Relaxed surfaces of AuCu3H (Pm-3m)

Miller indices refer to the conventional cell with roughly a = 3.8 Å. A slab's termination, or an adsorbate's site, needn't be the most stable one. Unless it was free, the lattice is the bulk crystal's, which may come from another functional.

A (111) slab (8 Au, 24 Cu and 8 H atoms), relaxed in r2SCAN:
40
Lattice="5.3601 0 0 0 9.284 0 0 0 22.973" pbc="T T F"
H 0 0.028 7.35
H 2.68 1.533 7.425
H 0 6.2 7.398
Cu 1.334 0.771 8.196
Cu 4.027 0.771 8.196
Cu 0 7.768 8.154
Cu 2.68 2.967 8.329
Au 0 3.142 8.306
Cu 1.262 5.487 8.307
Cu 4.098 5.487 8.307
Au 2.68 7.717 8.316
Au 2.68 4.639 10.313
Au 0 0.003 10.386
Cu 2.68 0.06 10.385
Cu 1.342 2.295 10.428
Cu 4.018 2.295 10.428
Cu 1.285 6.959 10.441
Cu 4.075 6.959 10.441
Cu 0 4.685 10.475
H 0 3.091 11.515
H 2.68 7.74 11.458
Cu 1.395 3.872 12.532
Cu 3.965 3.872 12.532
Cu 2.68 6.146 12.498
Cu 1.338 8.536 12.545
Cu 4.022 8.536 12.545
Cu 0 1.487 12.588
Au 2.68 1.545 12.587
Au 0 6.193 12.66
Cu 0 7.864 14.644
Au 0 3.115 14.657
Cu 1.418 5.345 14.666
Cu 3.942 5.345 14.666
Au 2.68 7.689 14.667
Cu 1.346 0.776 14.777
Cu 4.014 0.776 14.777
Cu 2.68 3.064 14.819
H 0 0.015 15.548
H 2.68 1.52 15.623
H 2.68 4.632 15.575

A (111) slab with O added as an adsorbate (8 Au, 24 Cu, 8 H and 1 O atoms), relaxed in r2SCAN with the first 21 atoms held:
41
Lattice="5.3601 0 0 0 9.284 0 0 0 22.973" pbc="T T F"
H 0 0.028 6.1
H 0 6.2 6.148
H 2.68 1.533 6.175
Cu 1.334 0.771 6.946
Cu 4.027 0.771 6.946
Cu 0 7.768 6.904
Cu 2.68 2.967 7.079
Au 0 3.142 7.056
Cu 1.262 5.487 7.057
Cu 4.098 5.487 7.057
Au 2.68 7.717 7.066
Au 0 0.003 9.136
Cu 2.68 0.06 9.135
Au 2.68 4.639 9.063
Cu 1.342 2.295 9.178
Cu 4.018 2.295 9.178
Cu 0 4.685 9.225
Cu 1.285 6.959 9.191
Cu 4.075 6.959 9.191
H 2.68 7.74 10.208
H 0 3.091 10.265
Cu 0 1.504 11.305
Au 2.68 1.543 11.304
Cu 1.393 3.895 11.289
Cu 3.967 3.895 11.289
Cu 2.68 6.114 11.291
Cu 1.311 8.52 11.305
Cu 4.049 8.52 11.305
Au 0 6.189 11.412
Au 0 3.086 13.383
Au 2.68 7.728 13.372
Cu 1.348 0.789 13.486
Cu 4.012 0.789 13.486
Cu 2.68 3.06 13.489
Cu 1.435 5.327 13.647
Cu 3.926 5.327 13.647
Cu 0 7.906 13.623
H 0 0.151 14.325
H 2.68 1.534 14.309
H 2.68 4.495 14.392
O 0 6.217 14.457

A (111) slab with O added as an adsorbate (8 Au, 24 Cu, 8 H and 1 O atoms), relaxed in r2SCAN with the first 21 atoms held:
41
Lattice="5.3601 0 0 0 9.284 0 0 0 22.973" pbc="T T F"
H 0 0.028 6.1
H 0 6.2 6.148
H 2.68 1.533 6.175
Cu 1.334 0.771 6.946
Cu 4.027 0.771 6.946
Cu 0 7.768 6.904
Cu 2.68 2.967 7.079
Au 0 3.142 7.056
Cu 1.262 5.487 7.057
Cu 4.098 5.487 7.057
Au 2.68 7.717 7.066
Au 0 0.003 9.136
Cu 2.68 0.06 9.135
Au 2.68 4.639 9.063
Cu 1.342 2.295 9.178
Cu 4.018 2.295 9.178
Cu 0 4.685 9.225
Cu 1.285 6.959 9.191
Cu 4.075 6.959 9.191
H 2.68 7.74 10.208
H 0 3.091 10.265
Cu 0 1.488 11.319
Au 2.68 1.549 11.334
Cu 1.411 3.891 11.306
Cu 3.949 3.891 11.306
Cu 2.68 6.128 11.281
Cu 1.334 8.536 11.273
Cu 4.026 8.536 11.273
Au 0 6.192 11.376
Au 0 3.102 13.369
Au 2.68 7.724 13.383
Cu 0 7.839 13.394
Cu 1.311 0.745 13.515
Cu 4.05 0.745 13.515
Cu 1.268 5.469 13.474
Cu 4.092 5.469 13.474
Cu 2.68 2.896 13.608
H 0 9.259 14.327
H 2.68 1.378 14.396
O 2.68 4.651 14.618
H 2.68 4.709 15.578

A (111) slab with OH added as an adsorbate (8 Au, 24 Cu, 9 H and 1 O atoms), relaxed in r2SCAN with the first 21 atoms held:
42
Lattice="5.3601 0 0 0 9.284 0 0 0 22.973" pbc="T T F"
H 0 0.028 6.1
H 0 6.2 6.148
H 2.68 1.533 6.175
Cu 1.334 0.771 6.946
Cu 4.027 0.771 6.946
Cu 0 7.768 6.904
Cu 2.68 2.967 7.079
Au 0 3.142 7.056
Cu 1.262 5.487 7.057
Cu 4.098 5.487 7.057
Au 2.68 7.717 7.066
Au 0 0.003 9.136
Cu 2.68 0.06 9.135
Au 2.68 4.639 9.063
Cu 1.342 2.295 9.178
Cu 4.018 2.295 9.178
Cu 0 4.685 9.225
Cu 1.285 6.959 9.191
Cu 4.075 6.959 9.191
H 2.68 7.74 10.208
H 0 3.091 10.265
Cu 0 1.494 11.309
Au 2.68 1.549 11.313
Cu 1.391 3.895 11.296
Cu 3.969 3.895 11.296
Cu 2.68 6.119 11.288
Cu 1.313 8.531 11.3
Cu 4.047 8.531 11.3
Au 0 6.197 11.418
Au 0 3.077 13.391
Au 2.68 7.73 13.368
Cu 1.364 0.798 13.518
Cu 3.996 0.798 13.518
Cu 2.68 3.055 13.535
Cu 1.443 5.313 13.512
Cu 3.917 5.313 13.512
Cu 0 7.945 13.5
H 0 0.133 14.328
H 2.68 1.539 14.382
H 2.68 4.55 14.388
O 0 6.237 14.617
H 0 6.227 15.578
